Relaxed crystal structures

SrGeN2 (C2/c), relaxed in r2SCAN:
{"group": "C2/c", "cell": {"a": 7.312, "b": 8.52, "c": 5.155, "beta": 125.45}, "sites": [["Sr", "4e", 0, 0.3574, 0.25], ["Ge", "4e", 0, 0.9741, 0.25], ["N", "8f", 0.1783, 0.1011, 0.1693]]}

SrGeN2 (Cmce), relaxed in r2SCAN:
{"group": "Cmce", "cell": {"a": 5.698, "b": 11.649, "c": 7.301}, "sites": [["Sr", "8f", 0, 0.1774, 0.0751], ["Ge", "8f", 0, 0.0604, 0.6473], ["N", "8e", 0.25, 0.3634, 0.25], ["N", "8f", 0, 0.099, 0.3943]]}

SrGeN2 (C2/c), relaxed in r2SCAN:
{"group": "C2/c", "cell": {"a": 11.307, "b": 8.245, "c": 5.569, "beta": 91.64}, "sites": [["Sr", "8f", 0.3998, 0.8255, 0.9907], ["Ge", "8f", 0.2984, 0.3909, 0.9485], ["N", "8f", 0.3652, 0.8178, 0.5146], ["N", "8f", 0.32, 0.428, 0.6279]]}

Sr2TaN3 (Cmc21), relaxed in r2SCAN:
{"group": "Cmc2_1", "cell": {"a": 11.784, "b": 6.869, "c": 5.577}, "sites": [["Sr", "8b", 0.1612, 0.3298, 0.04], ["Ta", "4a", 0, 0.1549, 0.5668], ["N", "8b", 0.1366, 0.302, 0.5082], ["N", "4a", 0, 0.1067, 0.9131]]}

SrGeN2 (P212121), relaxed in r2SCAN:
{"group": "P2_12_12_1", "cell": {"a": 5.604, "b": 5.624, "c": 7.262}, "sites": [["Sr", "4a", 0.0364, 0.7507, 0.6257], ["Ge", "4a", 0.0023, 0.7336, 0.1249], ["N", "4a", 0.1476, 0.9609, 0.2757], ["N", "4a", 0.2376, 0.6039, 0.9729]]}

Sr2NbN3 (Cmc21), relaxed in r2SCAN:
{"group": "Cmc2_1", "cell": {"a": 11.793, "b": 6.889, "c": 5.551}, "sites": [["Sr", "8b", 0.1611, 0.3298, 0.04], ["Nb", "4a", 0, 0.1553, 0.5682], ["N", "8b", 0.1365, 0.3021, 0.5109], ["N", "4a", 0, 0.1092, 0.9175]]}

SrGeN2 (Pna21), relaxed in r2SCAN:
{"group": "Pna2_1", "cell": {"a": 5.412, "b": 8.063, "c": 5.414}, "sites": [["Sr", "4a", 0.4625, 0.1224, 0.48], ["Ge", "4a", 0.0472, 0.1255, 0.0068], ["N", "4a", 0.0062, 0.0763, 0.3445], ["N", "4a", 0.3796, 0.1768, 0.9432]]}

SrGeN2 (I-42d), relaxed in HSE06:
{"group": "I-42d", "cell": {"a": 5.618, "c": 7.245}, "sites": [["Ge", "4a", 0, 0, 0], ["Sr", "4b", 0, 0, 0.5], ["N", "8d", 0.1497, 0.25, 0.125]]}
